Relaxed structures from a DFT study of SiCl3CH3 adsorbed on Si-terminated C54-TiSi2(111)

They can include metastable forms and reference structures, such as a clean host or a free molecule. Learned potentials proposed many of the starting structures, and made any amorphous part.

A slab (CCl3H3Si49Ti24), relaxed in rev-vdW-DF2 with the first 30 atoms held:
80
Lattice="11.8869 0 0 -3.2621 11.4608 0 0 0 25" pbc="T T F"
Si 0.07 2.651 6
Si 6.014 2.651 6
Si 2.945 6.471 6
Si 8.889 6.471 6
Si -0.123 10.292 6
Si 5.82 10.292 6
Si 3.042 1.896 6.934
Si 8.986 1.896 6.934
Si -0.026 5.716 6.934
Si 5.917 5.716 6.934
Si 2.849 9.536 6.934
Si 8.792 9.536 6.934
Ti 5.072 0.384 7.256
Ti 11.016 0.384 7.256
Ti 2.004 4.204 7.256
Ti 7.947 4.204 7.256
Ti -1.065 8.024 7.256
Ti 4.879 8.024 7.256
Ti -0.968 3.448 8.19
Ti 4.975 3.448 8.19
Ti 1.907 7.269 8.19
Ti 7.85 7.269 8.19
Ti -1.162 11.089 8.19
Ti 4.782 11.089 8.19
Si 1.062 1.936 8.512
Si 7.005 1.936 8.512
Si 3.937 5.757 8.512
Si 9.88 5.757 8.512
Si 0.868 9.577 8.512
Si 6.812 9.577 8.512
Si 3.997 1.21 9.459
Si 9.939 1.213 9.457
Si 0.929 5.031 9.458
Si 6.872 5.032 9.458
Si -2.14 8.852 9.459
Si 3.804 8.852 9.458
Si 2.92 3.453 9.735
Si 8.864 3.454 9.735
Si -0.149 7.273 9.736
Si 5.795 7.273 9.734
Si 2.727 11.093 9.736
Si 8.669 11.094 9.736
Si -0.052 2.702 10.531
Si 5.895 2.702 10.537
Si 2.826 6.523 10.539
Si 8.769 6.523 10.54
Si -0.242 10.344 10.541
Si 5.7 10.345 10.534
Ti 1.99 1.185 11.131
Ti 7.935 1.185 11.127
Ti -1.076 5.004 11.129
Ti 4.867 5.004 11.128
Ti 1.799 8.825 11.129
Ti 7.742 8.825 11.13
Ti 4.925 0.45 11.901
Ti 10.868 0.452 11.904
Ti 1.859 4.274 11.897
Ti 7.799 4.271 11.898
Ti -1.212 8.089 11.902
Ti 4.73 8.088 11.899
Si 3.802 2.751 12.264
Si 9.752 2.754 12.257
Si 0.738 6.572 12.265
Si 6.684 6.571 12.262
Si -2.326 10.391 12.253
Si 3.612 10.393 12.265
Si 0.196 2.622 12.888
Si 6.134 2.617 12.895
Si 3.073 6.428 12.899
Si 9.02 6.423 12.901
Si 0.006 10.249 12.902
Si 5.951 10.233 12.887
H 8.124 1.098 14.901
Cl 11.297 0.452 15.89
C 8.139 1.062 16.001
Cl 10.143 3.575 16.026
H 7.952 0.028 16.325
H 7.34 1.71 16.39
Si 9.779 1.639 16.623
Cl 9.86 1.576 18.672

A slab (CCl3H3Si49Ti24), relaxed in rev-vdW-DF2 with the first 30 atoms held:
80
Lattice="11.8869 0 0 -3.2621 11.4608 0 0 0 25" pbc="T T F"
Si 0.07 2.651 6
Si 6.014 2.651 6
Si 2.945 6.471 6
Si 8.889 6.471 6
Si -0.123 10.292 6
Si 5.82 10.292 6
Si 3.042 1.896 6.934
Si 8.986 1.896 6.934
Si -0.026 5.716 6.934
Si 5.917 5.716 6.934
Si 2.849 9.536 6.934
Si 8.792 9.536 6.934
Ti 5.072 0.384 7.256
Ti 11.016 0.384 7.256
Ti 2.004 4.204 7.256
Ti 7.947 4.204 7.256
Ti -1.065 8.024 7.256
Ti 4.879 8.024 7.256
Ti -0.968 3.448 8.19
Ti 4.975 3.448 8.19
Ti 1.907 7.269 8.19
Ti 7.85 7.269 8.19
Ti -1.162 11.089 8.19
Ti 4.782 11.089 8.19
Si 1.062 1.936 8.512
Si 7.005 1.936 8.512
Si 3.937 5.757 8.512
Si 9.88 5.757 8.512
Si 0.868 9.577 8.512
Si 6.812 9.577 8.512
Si 3.997 1.211 9.459
Si 9.941 1.211 9.459
Si 0.928 5.031 9.459
Si 6.873 5.031 9.457
Si -2.139 8.851 9.458
Si 3.803 8.852 9.457
Si 2.92 3.452 9.736
Si 8.864 3.453 9.736
Si -0.148 7.273 9.736
Si 5.797 7.271 9.733
Si 2.726 11.094 9.736
Si 8.67 11.092 9.736
Si -0.049 2.703 10.539
Si 5.895 2.702 10.539
Si 2.824 6.523 10.537
Si 8.769 6.521 10.537
Si -0.243 10.343 10.539
Si 5.699 10.344 10.538
Ti 1.992 1.184 11.129
Ti 7.936 1.185 11.128
Ti -1.076 5.005 11.13
Ti 4.866 5.004 11.124
Ti 1.799 8.825 11.128
Ti 7.742 8.823 11.125
Ti 10.867 0.45 11.9
Ti 4.926 0.45 11.901
Ti 1.857 4.27 11.9
Ti 7.8 4.272 11.899
Ti -1.212 8.09 11.9
Ti 4.729 8.091 11.89
Si 3.807 2.752 12.264
Si 9.75 2.752 12.263
Si 0.741 6.573 12.263
Si 6.678 6.573 12.259
Si -2.333 10.391 12.266
Si 3.615 10.392 12.263
Si 0.198 2.607 12.899
Si 6.142 2.611 12.899
Si 3.081 6.421 12.895
Si 9.01 6.435 12.898
Si 0.004 10.249 12.899
Si 5.954 10.241 12.897
H 4.094 8.514 15.267
Cl 5.7 5.577 15.792
Cl 7.44 8.417 15.864
C 4.26 8.401 16.35
Si 5.809 7.442 16.656
H 3.399 7.874 16.787
H 4.338 9.399 16.805
Cl 6.135 7.193 18.667

A slab (CCl3H3Si49Ti24), relaxed in rev-vdW-DF2 with the first 30 atoms held:
80
Lattice="11.8869 0 0 -3.2621 11.4608 0 0 0 25" pbc="T T F"
Si 0.07 2.651 6
Si 6.014 2.651 6
Si 2.945 6.471 6
Si 8.889 6.471 6
Si -0.123 10.292 6
Si 5.82 10.292 6
Si 3.042 1.896 6.934
Si 8.986 1.896 6.934
Si -0.026 5.716 6.934
Si 5.917 5.716 6.934
Si 2.849 9.536 6.934
Si 8.792 9.536 6.934
Ti 5.072 0.384 7.256
Ti 11.016 0.384 7.256
Ti 2.004 4.204 7.256
Ti 7.947 4.204 7.256
Ti -1.065 8.024 7.256
Ti 4.879 8.024 7.256
Ti -0.968 3.448 8.19
Ti 4.975 3.448 8.19
Ti 1.907 7.269 8.19
Ti 7.85 7.269 8.19
Ti -1.162 11.089 8.19
Ti 4.782 11.089 8.19
Si 1.062 1.936 8.512
Si 7.005 1.936 8.512
Si 3.937 5.757 8.512
Si 9.88 5.757 8.512
Si 0.868 9.577 8.512
Si 6.812 9.577 8.512
Si 3.997 1.211 9.459
Si 9.941 1.211 9.458
Si 0.927 5.033 9.458
Si 6.872 5.031 9.459
Si -2.14 8.852 9.458
Si 3.804 8.851 9.458
Si 2.919 3.453 9.736
Si 8.864 3.453 9.736
Si -0.148 7.274 9.734
Si 5.795 7.273 9.735
Si 2.726 11.093 9.736
Si 8.67 11.093 9.735
Si -0.05 2.705 10.533
Si 5.895 2.704 10.541
Si 2.824 6.522 10.533
Si 8.77 6.522 10.537
Si -0.243 10.343 10.54
Si 5.701 10.343 10.539
Ti 1.992 1.185 11.13
Ti 7.936 1.184 11.128
Ti -1.077 5.005 11.128
Ti 4.866 5.006 11.131
Ti 1.799 8.825 11.129
Ti 7.742 8.824 11.128
Ti 4.925 0.449 11.901
Ti 10.867 0.447 11.899
Ti 1.856 4.271 11.905
Ti 7.8 4.27 11.9
Ti -1.213 8.091 11.898
Ti 4.733 8.094 11.898
Si 3.811 2.75 12.254
Si 9.749 2.752 12.264
Si 0.741 6.574 12.255
Si 6.677 6.572 12.264
Si -2.329 10.391 12.262
Si 3.613 10.393 12.264
Si 0.202 2.59 12.886
Si 6.144 2.608 12.902
Si 3.072 6.441 12.89
Si 9.009 6.436 12.895
Si 0.007 10.245 12.9
Si 5.948 10.248 12.899
H -1.026 4.768 14.932
Cl 2.192 4.275 15.895
C -0.991 4.745 16.033
Cl 0.899 7.345 15.986
H 10.763 3.707 16.37
H 10.074 5.359 16.429
Si 0.63 5.406 16.623
Cl 0.736 5.385 18.671

A slab (CCl3H3Si49Ti24), relaxed in rev-vdW-DF2 with the first 30 atoms held:
80
Lattice="11.8869 0 0 -3.2621 11.4608 0 0 0 25" pbc="T T F"
Si 0.07 2.651 6
Si 6.014 2.651 6
Si 2.945 6.471 6
Si 8.889 6.471 6
Si -0.123 10.292 6
Si 5.82 10.292 6
Si 3.042 1.896 6.934
Si 8.986 1.896 6.934
Si -0.026 5.716 6.934
Si 5.917 5.716 6.934
Si 2.849 9.536 6.934
Si 8.792 9.536 6.934
Ti 5.072 0.384 7.256
Ti 11.016 0.384 7.256
Ti 2.004 4.204 7.256
Ti 7.947 4.204 7.256
Ti -1.065 8.024 7.256
Ti 4.879 8.024 7.256
Ti -0.968 3.448 8.19
Ti 4.975 3.448 8.19
Ti 1.907 7.269 8.19
Ti 7.85 7.269 8.19
Ti -1.162 11.089 8.19
Ti 4.782 11.089 8.19
Si 1.062 1.936 8.512
Si 7.005 1.936 8.512
Si 3.937 5.757 8.512
Si 9.88 5.757 8.512
Si 0.868 9.577 8.512
Si 6.812 9.577 8.512
Si 3.996 1.212 9.459
Si 9.941 1.211 9.458
Si 0.928 5.031 9.458
Si 6.873 5.031 9.458
Si -2.139 8.852 9.458
Si 3.803 8.851 9.458
Si 2.92 3.453 9.737
Si 8.864 3.452 9.735
Si -0.149 7.273 9.735
Si 5.795 7.272 9.735
Si 2.727 11.093 9.736
Si 8.669 11.094 9.736
Si -0.049 2.701 10.54
Si 5.893 2.703 10.533
Si 2.825 6.522 10.539
Si 8.77 6.523 10.539
Si -0.244 10.344 10.532
Si 5.7 10.345 10.539
Ti 1.992 1.184 11.13
Ti 7.934 1.186 11.127
Ti -1.077 5.004 11.127
Ti 4.867 5.004 11.13
Ti 1.797 8.825 11.128
Ti 7.742 8.825 11.127
Ti 10.865 0.449 11.901
Ti 4.926 0.454 11.9
Ti 1.852 4.271 11.901
Ti 7.804 4.274 11.898
Ti -1.214 8.09 11.899
Ti 4.732 8.089 11.899
Si 3.801 2.754 12.267
Si 9.749 2.751 12.266
Si 0.737 6.573 12.264
Si 6.682 6.572 12.262
Si -2.333 10.393 12.266
Si 3.615 10.392 12.253
Si 0.198 2.605 12.9
Si 6.131 2.63 12.889
Si 3.071 6.431 12.899
Si 9.017 6.429 12.9
Si 0.003 10.243 12.887
Si 5.952 10.238 12.898
H 7.673 0.744 15.017
Cl 2.676 9.394 15.792
Cl 4.41 0.887 15.953
C 7.616 0.664 16.113
H 8.482 0.09 16.473
H 7.651 1.675 16.546
Si 2.785 11.281 16.607
Cl 2.654 11.106 18.647

A slab (CCl3H3Si49Ti24), relaxed in rev-vdW-DF2 with the first 30 atoms held:
80
Lattice="11.8869 0 0 -3.2621 11.4608 0 0 0 25" pbc="T T F"
Si 0.07 2.651 6
Si 6.014 2.651 6
Si 2.945 6.471 6
Si 8.889 6.471 6
Si -0.123 10.292 6
Si 5.82 10.292 6
Si 3.042 1.896 6.934
Si 8.986 1.896 6.934
Si -0.026 5.716 6.934
Si 5.917 5.716 6.934
Si 2.849 9.536 6.934
Si 8.792 9.536 6.934
Ti 5.072 0.384 7.256
Ti 11.016 0.384 7.256
Ti 2.004 4.204 7.256
Ti 7.947 4.204 7.256
Ti -1.065 8.024 7.256
Ti 4.879 8.024 7.256
Ti -0.968 3.448 8.19
Ti 4.975 3.448 8.19
Ti 1.907 7.269 8.19
Ti 7.85 7.269 8.19
Ti -1.162 11.089 8.19
Ti 4.782 11.089 8.19
Si 1.062 1.936 8.512
Si 7.005 1.936 8.512
Si 3.937 5.757 8.512
Si 9.88 5.757 8.512
Si 0.868 9.577 8.512
Si 6.812 9.577 8.512
Si 3.996 1.213 9.457
Si 9.94 1.21 9.459
Si 0.929 5.032 9.458
Si 6.872 5.031 9.458
Si -2.139 8.851 9.458
Si 3.803 8.852 9.459
Si 2.92 3.454 9.734
Si 8.864 3.453 9.735
Si -0.148 7.273 9.735
Si 5.795 7.273 9.736
Si 2.725 11.094 9.736
Si 8.67 11.093 9.736
Si -0.049 2.702 10.536
Si 5.892 2.702 10.533
Si 2.825 6.523 10.54
Si 8.769 6.523 10.539
Si -0.244 10.345 10.533
Si 5.701 10.344 10.541
Ti 1.992 1.185 11.127
Ti 7.934 1.185 11.131
Ti -1.076 5.004 11.128
Ti 4.867 5.004 11.129
Ti 1.798 8.826 11.13
Ti 7.742 8.825 11.128
Ti 4.925 0.451 11.905
Ti 10.868 0.45 11.9
Ti 1.856 4.271 11.898
Ti 7.801 4.274 11.898
Ti -1.214 8.088 11.899
Ti 4.731 8.09 11.901
Si 3.809 2.754 12.255
Si 9.744 2.751 12.264
Si 0.739 6.571 12.262
Si 6.681 6.573 12.264
Si -2.331 10.392 12.264
Si 3.617 10.391 12.254
Si 0.189 2.618 12.894
Si 6.14 2.621 12.89
Si 3.076 6.425 12.9
Si 9.016 6.428 12.899
Si 0.008 10.231 12.886
Si 5.95 10.249 12.902
H 2.059 0.989 14.892
Cl 5.248 0.455 15.902
C 2.072 0.971 15.993
Cl 4 3.543 15.989
H -1.348 11.397 16.331
H 1.253 1.6 16.37
Si 3.692 1.606 16.612
Cl 3.764 1.573 18.661
